Relaxed surfaces of Ca9Sn3O4Na2 (Cmmm)

Miller indices refer to the conventional cell with roughly a = 4.8 Å, b = 33.1 Å, c = 4.8 Å. A slab's termination, or an adsorbate's site, needn't be the most stable one. Unless it was free, the lattice is the bulk crystal's, which may come from another functional.

A (010) slab (9 Ca, 2 Na, 4 O and 3 Sn atoms), relaxed in r2SCAN+rVV10:
18
Lattice="4.8287 0 0 0 4.8483 0 0 0 29.2217" pbc="T T F"
O 0 0 7.58
Ca 2.414 0 7.589
Na 0 2.424 7.642
Ca 0 0 9.815
Sn 2.414 2.424 9.862
Ca 2.414 0 12.217
Ca 0 2.424 12.219
O 0 0 12.253
Ca 0 0 14.611
Sn 2.414 2.424 14.611
O 0 0 16.969
Ca 2.414 0 17.004
Ca 0 2.424 17.002
Ca 0 0 19.407
Sn 2.414 2.424 19.36
O 0 0 21.642
Ca 2.414 0 21.632
Na 0 2.424 21.58

A (001) slab (27 Ca, 6 Na, 12 O and 9 Sn atoms), relaxed in r2SCAN+rVV10 with the first 18 atoms held:
54
Lattice="4.8287 0 0 2.4144 16.4076 0 0 0 27.1407" pbc="T T F"
Ca 0 0 12.358
Ca 2.414 2.389 12.358
O 4.829 2.368 12.358
Ca 4.829 4.779 12.358
Ca 2.414 7.057 12.358
O 4.829 7.101 12.358
O 2.414 9.307 12.358
Ca 4.829 9.351 12.358
Ca 2.414 11.629 12.358
O 2.414 14.039 12.358
Ca 4.829 14.019 12.358
Sn 2.414 0 14.782
Ca 4.829 2.387 14.782
Sn 2.414 4.728 14.782
Na 4.829 6.808 14.782
Na 2.414 9.599 14.782
Sn 4.829 11.679 14.782
Ca 2.414 14.021 14.782
Ca 2.414 7.12 7.442
Ca 4.829 9.287 7.442
Ca 0 0 7.497
Ca 2.414 2.353 7.534
Ca 4.829 4.745 7.528
O 4.829 7.059 7.534
O 2.414 9.348 7.534
Ca 2.414 11.662 7.528
Ca 4.829 14.055 7.534
O 4.829 2.354 7.655
O 2.414 14.054 7.655
Sn 2.414 0 9.913
Sn 2.414 4.75 9.853
Na 4.829 6.827 9.931
Na 2.414 9.581 9.931
Sn 4.829 11.658 9.853
Ca 4.829 2.374 9.957
Ca 2.414 14.034 9.957
O 4.829 7.092 17.109
O 2.414 9.316 17.109
Ca 0 0 17.153
Ca 2.414 2.398 17.169
O 4.829 2.358 17.163
O 2.414 14.05 17.163
Ca 4.829 14.01 17.169
Ca 4.829 4.818 17.285
Ca 2.414 7.107 17.345
Ca 4.829 9.3 17.345
Ca 2.414 11.589 17.285
Sn 2.414 0 19.42
Sn 2.414 4.543 19.56
Sn 4.829 11.864 19.56
Ca 4.829 2.25 19.696
Ca 2.414 14.158 19.696
Na 4.829 5.999 20.796
Na 2.414 10.408 20.796

A (021) slab (54 Ca, 12 Na, 24 O and 18 Sn atoms), relaxed in r2SCAN+rVV10:
108
Lattice="9.6575 0 0 2.4144 17.1089 0 0 0 28.9686" pbc="T T F"
Na 2.418 10.997 7.01
Na 7.242 11.005 6.999
Ca 0.004 0.01 7.842
Ca 2.62 2.081 8.307
Ca 7.023 2.079 8.295
O 9.677 2.131 8.324
O 4.826 2.404 8.464
Sn 4.838 11.902 8.619
Sn 9.651 11.896 8.619
Ca 9.652 4.432 8.909
Ca 4.833 4.531 9.1
Ca 7.243 14.212 9.066
Ca 2.415 13.963 9.223
O 9.656 6.67 9.435
Ca 2.406 6.821 9.447
Ca 7.251 6.829 9.431
O 4.83 6.747 9.502
Sn 4.765 16.392 9.885
Sn 9.722 16.394 9.881
Ca 4.833 8.944 10.003
Ca 9.653 8.914 9.978
O 2.397 8.797 10.291
O 7.259 8.813 10.269
Ca 4.828 1.396 10.515
Ca 9.657 1.588 10.617
Ca 7.253 11.087 10.683
Ca 2.403 11.03 10.761
Sn 2.402 3.889 11.116
Sn 7.256 3.884 11.117
O 2.414 13.417 11.512
Ca 4.846 13.383 11.478
Ca 9.641 13.391 11.479
O 7.244 13.454 11.489
Na 9.654 5.898 11.732
Na 4.833 5.985 11.792
Ca 2.417 15.694 12.197
Ca 7.241 15.674 12.203
Na 7.253 8.517 12.547
Na 2.405 8.497 12.582
O 4.828 0.882 12.843
Ca 2.414 0.892 12.877
Ca 7.243 0.89 12.875
O 9.658 0.912 12.88
Sn 4.826 10.45 13.194
Sn 9.66 10.459 13.197
Ca 4.83 3.223 13.462
Ca 9.656 3.23 13.537
Ca 2.414 12.711 13.78
Ca 7.243 12.705 13.77
Ca 2.413 5.404 14.13
Ca 7.245 5.405 14.138
O 4.829 5.456 14.121
O 9.658 5.458 14.131
Sn 4.829 15.048 14.484
Sn 9.657 15.048 14.484
O 2.415 7.531 14.848
O 7.243 7.53 14.838
Ca 4.831 7.583 14.838
Ca 9.655 7.582 14.831
Ca 4.829 0.276 15.189
Ca 9.657 0.282 15.199
Ca 7.244 9.758 15.432
Ca 2.413 9.764 15.507
Sn 2.417 2.537 15.775
Sn 7.241 2.529 15.771
O 2.415 12.105 16.126
Ca 4.829 12.095 16.092
O 7.242 12.075 16.089
Ca 9.657 12.097 16.094
Na 4.839 4.49 16.387
Na 9.648 4.47 16.422
Ca 2.417 14.422 16.765
Ca 7.241 14.402 16.772
Na 2.41 7.003 17.176
Na 7.247 7.089 17.237
O 2.413 16.642 17.48
Ca 4.812 16.713 17.491
O 7.244 16.679 17.457
Ca 9.674 16.705 17.49
Sn 4.841 9.098 17.853
Sn 9.645 9.103 17.852
Ca 4.84 1.957 18.208
Ca 9.647 1.9 18.285
Ca 7.243 11.4 18.352
Ca 2.415 11.591 18.453
O 4.847 4.191 18.677
O 9.641 4.174 18.7
Ca 2.41 4.043 18.965
Ca 7.247 4.074 18.991
Sn 4.892 13.704 19.083
Sn 9.593 13.702 19.088
O 2.413 6.241 19.467
Ca 4.838 6.166 19.522
Ca 9.649 6.159 19.537
O 7.245 6.317 19.534
Ca 7.242 16.133 19.746
Ca 2.41 8.457 19.869
Ca 2.415 15.884 19.902
Ca 7.248 8.555 20.059
Sn 2.405 1.085 20.349
Sn 7.25 1.091 20.349
O 2.417 10.583 20.504
O 7.224 10.857 20.644
Ca 4.623 10.906 20.662
Ca 9.878 10.908 20.674
Ca 7.239 12.977 21.127
Na 4.825 1.99 21.958
Na 9.658 1.982 21.969

A (110) slab (54 Ca, 12 Na, 24 O and 18 Sn atoms), relaxed in r2SCAN+rVV10:
108
Lattice="9.6965 0 0 0 16.5843 0 0 0 29.3519" pbc="T T F"
Ca 0 16.449 7.791
O 0 14.261 7.969
Ca 2.634 14.301 7.957
Ca 7.063 14.301 7.957
O 4.848 13.917 8.053
Ca 4.848 11.689 8.343
Ca 0 11.797 8.261
Na 2.414 9.493 8.43
Na 7.282 9.493 8.43
O 0 9.55 8.689
O 4.848 9.461 8.718
Ca 4.848 7.242 8.97
Ca 0 7.286 8.983
Ca 4.848 2.821 9.315
Sn 2.428 5.157 9.313
Sn 7.269 5.157 9.313
Ca 0 3.019 9.483
Sn 2.377 0.379 9.839
Sn 7.319 0.379 9.839
Ca 4.848 14.698 10.206
Ca 0 14.498 10.289
Sn 2.421 12.18 10.501
Sn 7.276 12.18 10.501
Ca 0 9.927 10.957
Ca 4.848 9.878 10.973
O 0 7.729 11.346
Na 2.428 7.44 11.393
Na 7.268 7.44 11.393
O 4.848 7.693 11.361
Ca 4.848 5.408 11.65
Ca 0 5.457 11.704
O 4.848 3.048 11.927
O 0 3.076 11.929
Ca 2.434 3.096 11.877
Ca 7.263 3.096 11.877
Ca 0 0.738 12.19
Ca 4.848 0.754 12.201
O 0 14.94 12.621
Ca 2.426 14.969 12.614
O 4.848 14.971 12.591
Ca 7.271 14.969 12.614
Ca 4.848 12.578 12.933
Ca 0 12.564 12.995
O 0 10.273 13.331
O 4.848 10.267 13.321
Na 2.426 10.535 13.267
Na 7.271 10.535 13.267
Ca 0 8.043 13.695
Ca 4.848 8.024 13.68
Sn 2.42 5.723 14.089
Sn 7.277 5.723 14.089
Ca 0 3.366 14.348
Ca 4.848 3.369 14.347
Sn 2.424 1.054 14.676
Sn 7.272 1.054 14.676
Ca 0 15.324 15.005
Ca 4.848 15.327 15.004
Sn 2.429 12.971 15.262
Sn 7.268 12.971 15.262
Ca 0 10.67 15.671
Ca 4.848 10.65 15.657
O 0 8.427 16.031
O 4.848 8.421 16.021
Na 2.423 8.158 16.084
Na 7.274 8.158 16.084
Ca 0 6.115 16.419
Ca 4.848 6.129 16.357
Ca 2.423 3.725 16.737
Ca 7.274 3.725 16.737
O 4.848 3.753 16.731
O 0 3.722 16.761
Ca 0 1.355 17.151
Ca 4.848 1.371 17.162
O 0 15.645 17.425
O 4.848 15.617 17.423
Ca 2.414 15.597 17.475
Ca 7.282 15.597 17.475
Ca 4.848 13.236 17.648
Ca 0 13.285 17.702
O 0 11 17.991
O 4.848 10.964 18.006
Na 2.42 11.254 17.959
Na 7.277 11.254 17.959
Ca 0 8.815 18.379
Ca 4.848 8.766 18.395
Sn 2.428 6.513 18.851
Sn 7.269 6.513 18.851
Ca 0 3.996 19.146
Ca 4.848 4.196 19.063
Sn 2.471 1.73 19.513
Sn 7.226 1.73 19.513
Ca 4.848 15.675 19.868
Sn 2.42 13.536 20.039
Sn 7.276 13.536 20.039
Ca 0 15.872 20.037
Ca 4.848 11.408 20.369
Ca 0 11.452 20.382
O 0 9.232 20.634
O 4.848 9.143 20.663
Na 2.434 9.2 20.922
Na 7.263 9.2 20.922
Ca 0 7.005 21.009
Ca 4.848 6.896 21.091
O 0 4.776 21.299
Ca 2.215 4.392 21.395
O 4.848 4.432 21.383
Ca 7.482 4.392 21.395
Ca 4.848 2.244 21.561

A (010) slab (9 Ca, 2 Na, 4 O and 3 Sn atoms), relaxed in RPBE:
18
Lattice="4.9439 0 0 0 4.9878 0 0 0 29.5143" pbc="T T F"
O 0 0 7.594
Ca 2.472 0 7.603
Na 0 2.494 7.644
Ca 0 0 9.855
Sn 2.472 2.494 9.913
Ca 2.472 0 12.316
Ca 0 2.494 12.319
O 0 0 12.357
Ca 0 0 14.757
Sn 2.472 2.494 14.757
O 0 0 17.157
Ca 2.472 0 17.199
Ca 0 2.494 17.195
Sn 2.472 2.494 19.601
Ca 0 0 19.659
O 0 0 21.92
Ca 2.472 0 21.912
Na 0 2.494 21.87

A (010) slab with N added as an adsorbate (18 Ca, 1 N, 4 Na, 8 O and 6 Sn atoms), relaxed in RPBE with the first 26 atoms held:
37
Lattice="4.9439 4.9878 0 -4.9439 4.9878 0 0 0 29.5143" pbc="T T F"
O 0 0 6.344
O 0 4.988 6.344
Na 0 2.494 6.394
Ca -2.472 4.988 6.353
Ca 2.472 4.988 6.353
Na 0 7.482 6.394
Ca 0 0 8.605
Ca 0 4.988 8.605
Sn -2.472 2.494 8.663
Sn 2.472 2.494 8.663
O 0 0 11.107
Ca 0 2.494 11.069
Ca -2.472 4.988 11.066
O 0 4.988 11.107
Ca 2.472 4.988 11.066
Ca 0 7.482 11.069
Ca 0 0 13.507
Sn -2.472 2.494 13.507
Sn 2.472 2.494 13.507
Ca 0 4.988 13.507
O 0 0 15.907
Ca 0 2.494 15.945
Ca -2.472 4.988 15.949
O 0 4.988 15.907
Ca 2.472 4.988 15.949
Ca 0 7.482 15.945
Sn -2.472 2.495 18.303
Sn -2.472 7.481 18.327
Ca -0.001 0.001 18.479
Ca 0.001 4.989 18.479
N -2.472 2.496 20.469
O -0.002 0.002 20.69
O 0.002 4.99 20.69
Na -0.013 2.495 20.756
Ca -2.472 4.739 20.805
Ca 2.472 5.241 20.809
Na 0.013 7.483 20.756
